Relaxed structures: amorphous Ti85Si10Te5 oxide

A learned potential made each cell by melting and quenching, and DFT then relaxed it at 0 K.

A cell of the glass, with its volume free (O66Si3Te2Ti28), relaxed in r2SCAN+rVV10:
99
Lattice="10.5363 0 0 0 10.5363 0 0 0 10.5363" pbc="T T T"
O 2.429 0.241 0.376
O 1.509 8.183 0.367
O 5.856 5.13 0.49
Ti 4.142 1.174 0.612
O 3.263 4.577 0.57
O 7.899 1.57 0.676
O 0.864 5.321 0.716
O 9.597 7.337 0.744
Ti 7.147 3.173 0.836
Ti 5.917 6.89 0.844
O 5.3 2.648 0.92
O 0.597 2.932 1.259
O 8.685 4.229 1.255
O 6.235 8.864 1.285
Ti 0.979 1.111 1.362
Ti 0.625 6.996 1.549
O 2.84 2.252 1.789
Ti 2.174 4.129 1.887
O 4.454 7.237 1.975
O 9.925 0.494 2.277
O 7.258 6.554 2.301
O 4.353 0.282 2.361
Ti 4.905 9.096 2.556
O 6.726 3.81 2.799
O 1.982 5.864 2.828
O 1.755 0.321 2.907
Ti 8.42 4.969 2.955
Te 8.304 0.155 3.098
O 9.999 5.935 3.056
O 4.175 4.657 3.158
O 0.802 8.081 3.2
Ti 3.302 1.496 3.626
Ti 3.787 6.463 3.627
O 8.616 8.873 3.564
O 3.378 8.524 3.676
Si 5.418 3.782 3.78
O 2.098 3.036 3.9
Ti 7.278 7.58 3.881
Ti 1.811 9.389 3.921
O 4.895 2.273 4.006
O 6.008 9.157 4.01
O 8.889 3.514 4.181
O 5.4 6.745 4.397
Ti 0.744 6.325 4.459
O 7.863 5.948 4.632
O 8.822 0.801 4.805
O 3.009 0.528 5.142
O 0.547 4.712 5.175
O 2.685 6.308 5.232
Si 1.438 3.388 5.326
O 5.765 4.343 5.282
Ti 9.022 2.5 5.564
O 1.051 9.627 5.599
O 0.448 2.183 5.829
O 10.507 7.28 5.822
O 7.095 7.839 5.907
Ti 6.456 5.898 5.976
O 6.482 0.163 6.131
Ti 5.741 9.08 6.075
O 3.876 9.006 6.415
O 2.574 3.725 6.464
Te 9.952 8.87 6.715
O 7.441 2.524 6.837
Ti 2.433 10.16 6.841
Ti 3.311 5.628 6.959
O 4.888 6.567 7.007
O 9.597 3.579 7.128
Si 6.469 1.295 7.295
O 4.907 1.755 7.372
O 7.339 5.356 7.462
O 2.02 1.306 7.684
O 9.655 0.777 7.9
Ti 0.191 2.255 7.923
Ti 3.429 2.606 7.91
O 0.906 9.266 7.899
O 5.841 8.908 8.026
O 2.611 6.761 8.063
O 9.404 7.797 8.202
Ti 8.093 3.968 8.27
O 4.123 4.36 8.331
Ti 4.112 7.982 8.343
O 7.067 0.652 8.672
O 3.085 9.548 8.683
O 1.134 3.47 9.057
O 9.358 2.661 9.432
O 9.215 5.198 9.367
O 6.782 3.45 9.493
Ti 8.763 0.732 9.664
O 3.662 2.326 9.677
Ti 8.829 7.005 9.682
Ti 6.456 9.351 9.769
Ti 1.528 9.582 9.804
O 7.09 7.338 9.899
O 4.682 7.635 9.964
Ti 4.677 3.997 10.136
O 8.261 9.588 10.135
O 5.163 0.009 10.291
O 0.128 0.333 10.297
Ti 10.456 4.002 10.316

A cell of the glass, with its volume free (O66Si4TeTi28), relaxed in r2SCAN+rVV10:
99
Lattice="10.4968 0 0 0 10.4968 0 0 0 10.4968" pbc="T T T"
Ti 1.862 0.911 0.365
O 8.942 5.729 0.487
O 7.76 0.592 0.811
Ti 5.385 4.933 0.784
O 1.036 5.153 0.822
O 1.555 9.478 0.755
O 0 1.465 0.93
Ti 6.915 2.37 0.928
Ti 2.448 4.08 0.883
O 5.002 9.661 0.872
Ti 8.415 9.416 1.188
O 3.349 1.158 1.373
Si 10.113 5.501 1.545
O 5.764 6.399 1.659
O 6.582 3.933 1.935
Si 4.569 0.272 1.957
O 3.811 4.268 2.233
O 5.807 1.309 2.317
O 9.76 9.381 2.322
O 1.663 3.032 2.383
O 9.694 4.167 2.414
O 7.169 8.67 2.372
Ti 10.396 2.48 2.461
O 10.432 6.761 2.529
Ti 1.018 8.738 2.462
O 2.467 7.64 2.948
O 8.087 2.262 2.983
O 8.126 5.921 3.093
Ti 6.544 7.197 3.149
O 1.627 10.186 3.309
O 4.247 10.22 3.44
Ti 7.472 4.323 3.634
O 5.003 7.778 3.844
Te 7.184 0.826 3.86
Ti 2.95 3.628 3.878
O 0.022 1.647 4.004
Si 3.446 7.585 4.216
Ti 9.509 6.81 4.26
O 6.152 5.343 4.501
O 0.118 8.241 4.512
Ti 2.856 0.056 4.583
O 3.053 1.904 4.592
O 1.643 4.382 4.788
O 7.831 7.584 4.768
O 3.35 6.17 5.018
O 6.245 1.804 5.143
O 8.373 3.841 5.139
O 3.063 8.75 5.333
O 4.278 3.806 5.354
Si 10.263 1.266 5.531
O 8.67 0.841 5.589
O 10.004 5.696 5.609
O 0.893 0.117 5.867
Ti 4.993 5.49 5.994
O 6.498 9.826 6.243
O 3.963 0.307 6.308
Ti 4.305 2.176 6.349
Ti 1.771 5.556 6.308
Ti 0.442 8.794 6.281
Ti 7.214 8.177 6.382
O 0.036 2.569 6.465
O 5.395 7.448 6.485
Ti 9.359 4.115 6.626
O 1.298 7.209 6.661
O 9.144 8.755 6.682
Ti 7.239 1.094 7.025
Ti 4.51 9.144 6.994
O 5.887 4.646 7.327
O 2.882 2.557 7.376
O 8.056 2.708 7.438
O 3.322 5.553 7.426
O 5.706 2.01 7.661
O 0.783 4.52 7.675
O 8.471 4.922 8.111
O 7.493 7.576 8.087
O 3.221 8.415 8.104
Ti 1.327 2.852 8.23
O 0.513 9.242 8.176
O 8.112 0.241 8.418
O 5.419 9.662 8.534
Ti 6.757 3.632 8.597
Ti 9.097 8.767 8.673
O 0.068 1.63 8.81
Ti 3.418 6.511 9.046
O 9.778 7.196 9.085
O 2.47 0.261 9.342
Ti 1.861 8.972 9.343
Ti 8.22 6.223 9.387
O 4.953 7.239 9.705
Ti 9.176 1.138 9.815
O 6.596 5.159 9.827
O 2.015 7.182 9.876
Ti 5.813 8.747 10.008
O 1.995 2.826 10.057
O 8.191 2.764 10.115
O 5.674 2.894 10.24
O 9.643 9.806 10.185
O 3.704 5.021 10.276
O 7.649 8.283 10.303

A cell of the glass, with its volume free (O66Si3Te2Ti28), relaxed in r2SCAN+rVV10:
99
Lattice="10.5816 0 0 0 10.5816 0 0 0 10.5816" pbc="T T T"
Ti 2.748 2.745 0.091
Ti 3.53 8.325 0.089
O 1.074 2.019 0.471
O 5.508 8.491 0.488
O 6.888 1.014 0.564
Ti 7.702 2.623 0.606
O 2.537 9.621 0.821
Ti 0.156 3.875 0.939
O 6.428 3.95 0.864
O 2.194 4.254 1
O 7.533 6.768 1.032
O 3.79 1.84 1.139
Ti 9.398 6.607 1.069
Ti 6.6 9.989 1.28
Ti 5.6 6.82 1.737
O 9.363 4.863 1.819
O 3.76 7.381 1.777
O 0.083 9.994 1.789
Ti 2.716 5.839 2.001
O 4.809 5.202 2.141
O 0.976 6.314 2.073
Si 1.642 9.764 2.158
O 5.099 10.297 2.328
O 8.024 2.783 2.451
O 9.612 7.673 2.545
O 7.842 9.826 2.593
O 0.236 3.09 2.769
Ti 6.182 3.94 2.834
O 2.192 0.524 2.942
Ti 4.213 1.156 2.877
O 5.585 2.303 3.052
O 1.683 8.561 3.247
Ti 9.527 9.632 3.161
O 6.075 7.455 3.354
Ti 9.119 3.872 3.579
O 2.787 2.87 3.659
Ti 1.157 1.851 3.804
O 2.657 5.697 3.84
Ti 0.555 7.18 3.754
O 7.511 4.768 3.913
O 10.152 0.626 4.026
O 10.199 5.421 4.313
O 5.128 4.378 4.494
Ti 3.29 4.208 4.728
Te 7.457 7.18 4.698
O 9.947 8.523 4.694
O 4.184 0.993 4.826
O 9.55 2.953 5.125
O 7.157 8.821 5.595
O 1.256 1.623 5.654
O 1.006 6.977 5.688
Ti 9.799 1.234 5.861
O 6.269 6.318 5.864
O 1.791 4.226 6.032
Ti 0.341 5.325 6.006
O 8.147 0.589 6.119
Ti 6.017 4.487 6.263
Ti 4.74 1.502 6.371
O 4.127 3.596 6.446
O 6.368 2.515 6.466
O 8.971 6.831 6.533
O 2.816 9.476 6.485
O 0.113 10.177 6.532
Ti 10.3 8.369 6.654
O 5.326 10.247 6.937
Ti 1.891 0.359 7.005
O 7.897 4.398 6.959
Te 4.384 8.569 7.153
Ti 7.295 9.824 7.2
O 3.301 1.53 7.471
Si 8.668 5.65 7.655
O 9.637 1.994 7.787
Ti 7.743 2.24 7.772
O 10.252 5.198 7.809
Ti 2.754 3.833 7.855
O 5.538 5.027 7.938
O 0.739 7.858 8.042
O 8.899 9.033 8.05
O 2.334 5.533 8.244
O 6.279 8.309 8.194
O 7.184 0.666 8.408
O 1.345 0.386 8.714
O 1.528 3.007 8.863
O 3.761 8.837 8.898
O 7.965 6.199 9.002
Ti 1.044 6.462 9.205
O 7.094 3.169 9.258
Ti 0.135 1.542 9.424
O 4.017 3.562 9.43
Ti 5.652 4.424 9.62
Ti 6.76 7.449 9.741
Si 9.216 9.201 9.692
O 9.702 0.119 9.972
O 5.408 6.211 10.242
O 10.02 7.902 10.287
O 0.016 5.419 10.407
O 2.328 6.964 10.4
O 7.727 9.061 10.367
O 9.456 2.875 10.539

A cell of the glass, with its volume free (O66Si3Te2Ti28), relaxed in r2SCAN+rVV10:
99
Lattice="10.524 0 0 0 10.524 0 0 0 10.524" pbc="T T T"
Ti 6.613 3.035 0.029
O 8.262 3.948 0.078
O 9.616 1.04 0.252
Ti 8.041 0.09 0.392
O 0.528 6.202 0.45
O 4.342 0.708 0.612
O 4.836 3.427 0.691
O 5.309 6.438 0.729
O 6.219 9.352 0.69
Si 4.608 9.663 0.745
Ti 3.335 2.164 1.033
O 8.385 6.389 1.094
Ti 6.912 7.545 1.075
O 1.615 1.061 1.243
O 2.432 4.177 1.307
Ti 4.054 5.095 1.355
Ti 10.127 7.532 1.395
O 0.817 8.845 1.464
O 8.502 8.713 1.903
Ti 8.493 4.664 1.976
O 7.761 0.664 2.074
O 7.04 3.435 2.118
O 3.94 9.16 2.149
Ti 1.2 10.295 2.546
O 9.915 3.78 2.737
O 3.354 2.29 2.814
O 3.41 6.307 2.837
O 6.197 7.524 2.823
O 4.853 4.428 3.045
O 10.382 6.911 3.106
O 10.17 0.28 3.216
Ti 8.526 9.997 3.198
Ti 4.445 7.79 3.254
Si 6.034 3.376 3.414
O 8.023 5.544 3.511
O 5.637 1.847 3.809
O 2.308 0.416 3.916
O 1.628 4.543 4.11
O 1.173 8.83 4.308
Ti 3.675 1.654 4.483
Ti 3.393 5.006 4.463
Si 10.514 7.735 4.52
O 7.167 10.117 4.451
Te 10.379 4.187 4.573
O 9.093 8.547 4.687
O 6.725 3.827 4.806
O 4.123 8.244 4.948
Ti 6.961 5.726 5.011
O 4.683 0.192 5.235
O 3.851 3.416 5.189
O 5.047 5.877 5.153
Ti 6.587 1.154 5.422
O 0.194 2.56 5.397
Ti 1.615 10.275 5.571
O 8.248 1.651 5.752
O 0.257 6.788 5.814
O 2.804 6.048 6.045
O 6.605 7.591 5.961
Ti 7.672 8.982 5.975
O 2.611 1.365 6.186
O 0.047 10.489 6.331
Ti 4.319 7.193 6.446
O 7.767 5.492 6.551
O 2.638 9.352 6.772
O 6.628 10.276 6.834
Ti 9.701 1.67 6.931
O 5.496 1.881 6.936
Ti 4.67 10.335 7.028
Te 5.335 3.78 7.23
Ti 1.377 6.552 7.329
O 8.565 8.321 7.502
O 4.864 8.65 7.669
O 9.08 3.257 7.818
O 3.573 3.621 7.88
O 5.368 6.147 7.868
Ti 2.633 2.019 7.984
Ti 7.465 6.802 7.973
O 0.814 1.961 8.131
O 9.056 0.471 8.207
O 3.029 7.223 8.171
O 0.789 8.108 8.196
O 0.859 5.193 8.411
O 3.545 0.391 8.461
Ti 2.485 9.156 8.637
Ti 9.869 9.409 8.575
O 6.175 3.722 8.928
O 8.758 5.996 8.866
Ti 9.484 4.333 9.119
O 1.087 10.22 9.342
Ti 4.67 6.988 9.422
O 6.59 7.437 9.556
O 2.497 2.401 9.867
O 6.936 1.339 10.145
Ti 0.68 1.538 10.135
O 3.349 5.694 10.12
O 3.845 8.734 10.105
O 9.043 9.016 10.085
O 0.262 3.51 10.261
Ti 1.582 4.908 10.339

A cell of the glass, with its volume free (O68Si4TeTi29), relaxed in r2SCAN+rVV10:
102
Lattice="10.6132 0 0 0 10.6132 0 0 0 10.6132" pbc="T T T"
O 0.759 7.681 0.04
Ti 4.917 8.412 0.089
Ti 9.106 0.373 0.329
O 7.327 1.107 0.287
O 6.658 3.772 0.31
O 0.061 5.147 0.337
Ti 5.463 0.884 0.415
O 9.33 2.499 0.358
O 5.769 6.764 0.382
Ti 7.631 7.591 0.585
O 2.412 9.968 0.551
O 3.833 1.802 0.676
Ti 2.058 1.078 0.947
O 8.643 9.361 1.044
O 5.442 9.887 1.194
O 0.182 0.587 1.318
Ti 2.123 8.038 1.255
O 0.99 3.141 1.444
Ti 7.574 2.712 1.599
O 7.749 6.022 1.595
O 2.361 6.178 1.551
Ti 5.796 5.244 1.721
O 4.039 8.105 1.824
O 4.189 4.233 1.858
Ti 1.218 5.033 2.211
O 5.781 1.695 2.256
O 6.908 8.332 2.348
O 8.612 0.964 2.376
Ti 10.333 2.046 2.428
Ti 3.986 2.59 2.499
O 2.433 1.576 2.684
O 9.055 3.373 2.716
O 6.754 3.92 2.818
O 1.444 8.588 2.799
Ti 8.361 9.741 2.949
O 5.691 6.299 3.141
O 9.096 7.931 3.082
Ti 5.198 8.801 3.096
O 0.267 6.171 3.192
Ti 7.625 6.709 3.388
O 4.262 10.42 3.543
O 1.699 4.101 3.837
Ti 0.127 7.847 3.892
O 6.766 10.106 3.885
O 9.912 9.952 4.114
Ti 5.905 1.09 4.241
O 0.035 1.957 4.214
O 8.606 5.482 4.226
O 4.573 2.771 4.368
Ti 8.031 3.776 4.421
O 7.305 1.997 4.701
O 4.443 8.35 4.823
O 7.076 7.523 5.007
Ti 3.627 9.997 5.235
O 1.838 10.257 5.246
Ti 0.233 0.418 5.291
Ti 0.708 3.592 5.265
O 6.647 4.476 5.535
O 2.195 7.269 5.613
O 10.293 7.573 5.65
O 4.885 0.606 5.836
O 9.364 3.547 5.819
Ti 4.917 3.796 5.861
O 4.779 5.788 6.049
Ti 6.766 6.355 6.264
O 1.292 2.224 6.359
O 0.588 5.07 6.351
Ti 3.781 7.287 6.421
O 10 0.08 6.833
Ti 0.803 6.93 6.87
O 3.282 3.856 6.995
O 8.354 5.957 7.039
O 5.66 2.716 7.141
O 3.58 9.12 7.189
Ti 9.428 4.562 7.439
O 5.999 7.648 7.462
O 6.466 10.336 7.714
Ti 5.126 0.958 7.786
O 8.467 8.699 7.765
O 2.884 6.372 7.869
O 0.533 8.555 7.921
O 3.208 1.15 7.967
Si 9.839 9.539 7.966
Ti 1.947 2.577 8.108
Si 6.901 8.837 8.141
Si 3.429 4.898 8.298
O 0.044 3.32 8.443
O 7.988 3.812 8.44
O 10.611 6.021 8.493
O 4.997 4.868 8.769
Te 2.745 9.711 8.911
Ti 6.33 3.595 9.054
O 5.607 1.893 9.343
O 2.425 4.069 9.266
O 9.71 10.376 9.365
O 4.543 10.219 9.471
O 1.406 1.811 9.839
O 3.344 8.036 9.829
O 6.7 8.664 9.771
Si 10.45 6.514 10.037
O 8.915 7.029 10.108
Ti 0.178 3.328 10.276

A cell of the glass, with its volume free (O66Si3Te2Ti28), relaxed in r2SCAN+rVV10:
99
Lattice="10.4617 0 0 0 10.4617 0 0 0 10.4617" pbc="T T T"
O 3.733 0.727 0.266
O 6.174 10.011 0.394
Ti 0.859 4.838 0.486
O 2.142 6.263 0.615
O 10.211 6.49 0.613
O 8.237 8.143 0.614
Ti 1.283 7.744 1.019
O 10.21 1.9 1.143
Ti 3.496 2.363 1.07
O 7.642 2.276 1.278
Ti 4.714 9.29 1.307
O 1.921 3.56 1.368
O 4.813 5.301 1.47
O 0.422 9.591 1.556
Ti 9.498 0.277 1.853
O 5.042 2.668 1.916
O 5.733 7.85 1.924
O 2.844 8.759 1.983
O 10.282 4.436 2.136
Ti 7.493 8.144 2.32
O 2.403 1.461 2.418
Si 6.588 2.8 2.366
O 7.909 10.057 2.504
Ti 0.637 2.763 2.689
O 6.918 4.385 2.677
O 0.91 7.361 2.815
Ti 1.702 10.326 2.789
O 5.083 10.305 2.761
O 8.545 6.763 3.01
O 0.155 0.846 3.313
Ti 8.782 4.597 3.348
Ti 5.144 5.396 3.324
O 3.442 6.177 3.428
O 9.164 2.821 3.592
O 6.707 1.964 3.771
Ti 2.615 7.635 3.837
Ti 6.52 0.083 3.959
Ti 10.041 7.233 4.203
O 7.007 8.661 4.228
O 1.31 3.077 4.397
O 9.754 8.98 4.42
O 2.068 9.651 4.412
O 9.932 5.324 4.606
O 4.771 4.244 4.656
O 5.831 6.453 4.704
O 4.045 8.341 4.799
O 7.806 4.287 5.09
O 8.095 0.443 5.244
O 1.409 7.001 5.248
Ti 8.154 2.364 5.344
O 3.062 1.376 5.542
O 5.447 10.222 5.454
Ti 5.815 8.155 5.63
Ti 3.59 10.09 5.6
Te 1.167 1.774 5.748
O 8.997 7.218 5.919
Ti 8.666 9.2 5.969
Ti 4.971 5.291 6.178
Ti 8.844 5.381 6.221
O 9.707 2.669 6.252
O 2.915 5.142 6.584
Si 1.613 6.151 6.642
O 6.771 2.322 6.678
O 7.071 8.749 6.833
O 4.731 7.12 6.948
O 0.271 5.299 7.004
O 6.84 5.72 6.956
O 1.58 2.909 7.229
O 3.419 9.499 7.285
O 9.66 9.825 7.408
O 4.873 3.961 7.473
O 8.662 4.304 7.8
O 1.916 7.262 7.802
Ti 5.836 2.358 8.144
O 3.803 1.923 8.157
Ti 10.362 3.614 8.16
Ti 3.089 3.748 8.207
O 5.502 0.338 8.389
Ti 3.616 7.482 8.404
Ti 7.318 5.508 8.679
O 10.041 1.845 8.785
O 1.692 0.215 8.927
Ti 3.545 0.161 8.9
O 8.718 6.755 8.85
O 3.692 5.745 9.032
Ti 10.414 10.362 8.963
O 7.365 1.574 9.205
O 1.431 4.293 9.198
Te 7.093 10.114 9.248
O 6.445 3.941 9.44
O 6.106 6.455 9.657
O 0.129 8.525 9.776
O 3.869 8.763 9.766
O 3.824 3.45 10.021
O 9.614 3.984 10.055
Si 9.355 7.48 10.109
Ti 5.006 5.065 10.215
Ti 8.862 2.321 10.315
O 9.02 0.185 10.375
